Relaxed structures: Pnma CaSnO3(010) on C2/m Al2O3(100)

1 cell of CaSnO3(010) on 2 of Al2O3(100), with [001] along [001]; the film is strained by +2.2% and +1.8% in the plane and −1.1% along its normal. The learned potential PET-MAD placed the film on the substrate, for up to three pairs of terminations. DFT then relaxed up to 6 Å on each side of the interface, with the rest of the substrate held and the rest of the film rigid, and the same atoms of each slab alone.

The interface (32 Al, 10 Ca, 78 O and 10 Sn atoms), relaxed in r2SCAN+rVV10:
130
Lattice="0 5.6097 0 -5.8057 0 0 0 0 53.76" pbc="T T F"
O -4.354 1.139 6.53
O -1.451 1.139 6.53
O -4.355 4.311 6.554
O -1.452 4.311 6.554
Al -2.902 5.534 6.788
Al 0 5.534 6.788
Al -4.354 2.719 7.368
Al -1.451 2.719 7.368
O -5.805 2.703 8.383
O -2.902 2.703 8.383
O -5.805 5.559 8.607
O -2.902 5.559 8.607
Al -4.354 5.522 9.574
Al -1.451 5.522 9.574
Al -5.805 2.798 10.265
Al -2.902 2.798 10.265
O -4.354 3.965 10.357
O -1.451 3.965 10.357
O -4.353 1.454 10.463
O -1.451 1.454 10.463
O -2.903 2.636 12.211
O 0 2.636 12.211
O -2.903 0.106 12.339
O 0 0.106 12.339
Al -4.354 1.284 12.381
Al -1.451 1.284 12.381
Al -2.903 4.162 13.149
Al 0 4.162 13.149
O -4.354 4.113 14.131
O -1.451 4.113 14.131
O -4.354 1.406 14.24
O -1.451 1.406 14.24
Al -2.903 1.357 15.221
Al 0 1.357 15.221
Al -4.354 4.235 15.989
Al -1.451 4.235 15.989
O -2.903 5.413 16.031
O 0 5.413 16.031
O -2.903 2.883 16.159
O 0 2.883 16.159
O -4.354 4.061 17.913
O -1.451 4.061 17.913
O -4.354 1.531 18.041
O -1.451 1.531 18.041
Al -2.903 2.709 18.083
Al 0 2.709 18.083
Al -4.354 5.587 18.851
Al -1.451 5.587 18.851
O -2.903 5.538 19.832
O 0 5.538 19.832
O -2.903 2.831 19.941
O 0 2.831 19.941
Al -4.354 2.782 20.923
Al -1.451 2.782 20.923
Al -2.903 0.05 21.691
Al 0 0.05 21.691
O -4.354 1.228 21.733
O -1.451 1.228 21.733
O -4.354 4.308 21.861
O -1.451 4.308 21.861
O -2.902 5.487 23.625
O -0.001 5.481 23.625
O -5.804 2.941 23.739
O -2.904 2.948 23.743
Al -4.355 4.124 23.777
Al -1.45 4.122 23.777
Al -5.804 1.395 24.573
Al -2.901 1.404 24.576
O -4.354 1.366 25.562
O -1.448 1.377 25.562
O -4.354 4.235 25.636
O -1.45 4.226 25.636
Al -2.903 4.111 26.597
Al 0 4.305 26.604
O -0.009 0.218 27.427
O -2.912 2.575 27.396
Al -4.349 1.375 27.458
Al -1.446 1.415 27.458
O -5.788 2.813 27.62
O -2.885 5.592 27.633
O -4.367 1.334 29.338
O -1.471 1.482 29.337
Sn -5.727 2.823 29.769
Sn -2.823 5.593 29.773
O -4.201 4.115 30.195
O -1.296 4.303 30.196
O -3.081 0.604 31.691
O -0.177 2.202 31.689
Ca -2.604 2.881 31.653
Ca -5.506 5.534 31.656
O -4.052 3.93 33.207
O -1.149 4.485 33.205
Sn -2.874 0 33.627
Sn -5.778 2.804 33.626
O -4.588 1.128 34.047
O -1.686 1.678 34.046
Ca -0.274 0.07 35.565
Ca -3.179 2.73 35.563
O -5.543 3.399 35.565
O -2.632 5.019 35.564
O -4.598 1.121 37.097
O -1.693 1.686 37.099
Sn -2.87 0.003 37.512
Sn -5.772 2.807 37.513
O -4.047 3.928 37.927
O -1.143 4.493 37.93
O -3.108 0.593 39.461
O -0.198 2.216 39.461
Ca -2.561 2.884 39.461
Ca -5.466 5.543 39.462
O -4.047 3.927 40.995
O -1.144 4.49 40.992
Sn -2.869 0.001 41.41
Sn -5.773 2.807 41.41
O -4.596 1.122 41.826
O -1.693 1.687 41.824
Ca -0.288 0.074 43.333
Ca -3.189 2.736 43.33
O -5.532 3.406 43.356
O -2.63 5.013 43.356
O -4.634 1.086 44.874
O -1.732 1.721 44.874
Sn -5.756 2.826 45.306
Sn -2.854 5.591 45.308
O -4.002 3.882 45.701
O -1.099 4.537 45.703
Ca -5.393 0.15 47.011
Ca -2.49 2.658 47.006
O -3.133 0.517 47.229
O -0.229 2.292 47.228

The strained slab of Pnma CaSnO3(010) alone (10 Ca, 30 O and 10 Sn atoms), relaxed in r2SCAN+rVV10:
50
Lattice="0 5.6097 0 -5.8057 0 0 0 0 32" pbc="T T F"
O -4.604 1.076 7.086
O -1.701 1.727 7.087
Sn -2.839 0.095 7.463
Sn -5.742 2.709 7.463
O -4.162 4.025 7.776
O -1.259 4.389 7.775
Ca -2.576 2.909 9.296
Ca -5.479 5.506 9.296
O -3.1 0.6 9.393
O -0.196 2.205 9.393
O -4.064 3.94 10.866
O -1.161 4.475 10.863
Sn -2.873 0.001 11.324
Sn -5.776 2.805 11.325
O -4.575 1.139 11.755
O -1.674 1.669 11.753
Ca -0.267 0.071 13.26
Ca -3.173 2.731 13.258
O -5.536 3.4 13.259
O -2.626 5.02 13.259
O -4.591 1.122 14.791
O -1.687 1.687 14.794
Sn -2.864 0.004 15.207
Sn -5.766 2.808 15.208
O -4.04 3.929 15.622
O -1.137 4.494 15.625
O -3.102 0.594 17.156
O -0.191 2.217 17.156
Ca -2.555 2.885 17.156
Ca -5.46 5.544 17.157
O -4.041 3.928 18.69
O -1.137 4.491 18.687
Sn -2.862 0.002 19.105
Sn -5.766 2.808 19.105
O -4.59 1.123 19.521
O -1.687 1.688 19.519
Ca -0.281 0.075 21.028
Ca -3.183 2.737 21.024
O -5.526 3.407 21.051
O -2.623 5.014 21.051
O -4.628 1.087 22.569
O -1.725 1.722 22.569
Sn -5.75 2.827 23.001
Sn -2.848 5.592 23.003
O -3.995 3.883 23.396
O -1.092 4.537 23.398
Ca -5.387 0.151 24.706
Ca -2.483 2.659 24.701
O -3.127 0.518 24.924
O -0.223 2.293 24.922

The interface (32 Al, 10 Ca, 78 O and 10 Sn atoms), relaxed in r2SCAN+rVV10:
130
Lattice="0 5.6097 0 -5.8057 0 0 0 0 56" pbc="T T F"
O -4.354 1.139 7.619
O -1.451 1.139 7.619
O -4.355 4.311 7.644
O -1.452 4.311 7.644
Al -2.902 5.534 7.878
Al 0 5.534 7.878
Al -4.354 2.719 8.458
Al -1.451 2.719 8.458
O -5.805 2.703 9.473
O -2.902 2.703 9.473
O -5.805 5.559 9.697
O -2.902 5.559 9.697
Al -4.354 5.522 10.663
Al -1.451 5.522 10.663
Al -5.805 2.798 11.354
Al -2.902 2.798 11.354
O -4.354 3.965 11.447
O -1.451 3.965 11.447
O -4.353 1.454 11.552
O -1.451 1.454 11.552
O -2.903 2.636 13.3
O 0 2.636 13.3
O -2.903 0.106 13.428
O 0 0.106 13.428
Al -4.354 1.284 13.47
Al -1.451 1.284 13.47
Al -2.903 4.162 14.238
Al 0 4.162 14.238
O -4.354 4.113 15.22
O -1.451 4.113 15.22
O -4.354 1.406 15.329
O -1.451 1.406 15.329
Al -2.903 1.357 16.311
Al 0 1.357 16.311
Al -4.354 4.235 17.079
Al -1.451 4.235 17.079
O -2.903 5.413 17.121
O 0 5.413 17.121
O -2.903 2.883 17.249
O 0 2.883 17.249
O -4.354 4.061 19.002
O -1.451 4.061 19.002
O -4.354 1.531 19.13
O -1.451 1.531 19.13
Al -2.903 2.709 19.172
Al 0 2.709 19.172
Al -4.354 5.587 19.94
Al -1.451 5.587 19.94
O -2.903 5.538 20.922
O 0 5.538 20.922
O -2.903 2.831 21.031
O 0 2.831 21.031
Al -4.354 2.782 22.013
Al -1.451 2.782 22.013
Al -2.903 0.05 22.781
Al 0 0.05 22.781
O -4.354 1.228 22.823
O -1.451 1.228 22.823
O -4.354 4.308 22.951
O -1.451 4.308 22.951
O -2.898 5.486 24.716
O -0.008 5.484 24.715
O -5.798 2.94 24.837
O -2.912 2.942 24.83
Al -4.354 4.128 24.867
Al -1.452 4.114 24.865
Al -2.91 1.4 25.674
Al -0.003 1.394 25.678
O -4.358 1.332 26.666
O -1.458 1.408 26.663
O -1.447 4.203 26.719
O -4.349 4.258 26.721
Al -5.799 4.169 27.685
Al -2.895 4.244 27.688
O -2.821 0.131 28.635
O -0.083 0.085 28.61
Al -4.38 1.226 28.564
Al -1.478 1.561 28.553
O -5.728 2.656 28.602
O -2.986 2.704 28.587
O -4.42 0.855 30.604
O -1.516 1.985 30.603
Ca -3.666 2.936 30.787
Ca -0.77 5.51 30.802
O -5.285 3.976 32.047
O -2.385 4.463 32.051
Sn -4.047 0.094 32.465
Sn -1.143 2.737 32.465
O -5.802 1.103 32.998
O -2.897 1.725 32.999
O -0.928 3.405 34.414
O -3.831 5.036 34.415
Ca -1.489 0.061 34.478
Ca -4.39 2.77 34.477
O -5.8 1.133 35.952
O -2.896 1.697 35.954
Sn -4.073 0.014 36.367
Sn -1.169 2.818 36.368
O -5.249 3.939 36.782
O -2.346 4.504 36.785
O -4.31 0.605 38.316
O -1.4 2.227 38.316
Ca -3.763 2.895 38.316
Ca -0.863 5.555 38.317
O -5.25 3.938 39.85
O -2.346 4.502 39.847
Sn -4.071 0.012 40.265
Sn -1.169 2.818 40.265
O -5.798 1.133 40.681
O -2.895 1.698 40.679
Ca -1.476 0.082 42.214
Ca -4.381 2.742 42.212
O -0.939 3.41 42.214
O -3.835 5.031 42.214
O -5.8 1.133 43.746
O -2.896 1.697 43.749
Sn -4.079 0.011 44.158
Sn -1.177 2.817 44.157
O -5.259 3.94 44.602
O -2.357 4.5 44.604
O -4.312 0.604 46.09
O -1.406 2.225 46.09
Ca -3.782 2.908 46.181
Ca -0.88 5.532 46.182
O -5.361 4.032 47.698
O -2.461 4.404 47.697
Sn -4.042 0.102 48.026
Sn -1.139 2.726 48.026
O -0.007 1.081 48.399
O -2.908 1.746 48.401

The strained slab of Pnma CaSnO3(010) alone (10 Ca, 30 O and 10 Sn atoms), relaxed in r2SCAN+rVV10:
50
Lattice="0 5.6097 0 -5.8057 0 0 0 0 32" pbc="T T F"
O -4.33 0.536 7.081
O -1.427 2.294 7.081
Ca -0.776 0.162 7.306
Ca -3.679 2.668 7.306
O -5.197 3.894 8.603
O -2.294 4.546 8.602
Sn -1.143 2.837 8.996
Sn -4.046 5.603 8.996
O -0.018 1.1 9.434
O -2.921 1.73 9.435
Ca -1.484 0.086 10.972
Ca -4.387 2.744 10.972
O -0.921 3.414 10.951
O -3.823 5.026 10.951
O -5.792 1.132 12.477
O -2.888 1.697 12.48
Sn -4.065 0.013 12.893
Sn -1.161 2.818 12.893
O -5.241 3.938 13.307
O -2.338 4.503 13.311
O -4.302 0.604 14.841
O -1.392 2.227 14.842
Ca -3.755 2.895 14.841
Ca -0.855 5.554 14.842
O -5.242 3.938 16.375
O -2.338 4.501 16.373
Sn -4.063 0.012 16.79
Sn -1.161 2.818 16.791
O -5.79 1.133 17.207
O -2.887 1.698 17.205
Ca -1.468 0.081 18.74
Ca -4.373 2.741 18.738
O -0.931 3.409 18.739
O -3.827 5.03 18.739
O -5.792 1.132 20.271
O -2.888 1.697 20.274
Sn -4.071 0.011 20.683
Sn -1.169 2.817 20.683
O -5.251 3.939 21.128
O -2.349 4.499 21.13
O -4.304 0.604 22.616
O -1.398 2.225 22.616
Ca -3.774 2.907 22.707
Ca -0.872 5.532 22.707
O -5.353 4.032 24.223
O -2.453 4.404 24.222
Sn -4.034 0.102 24.552
Sn -1.131 2.725 24.552
O -5.804 1.08 24.924
O -2.9 1.745 24.927
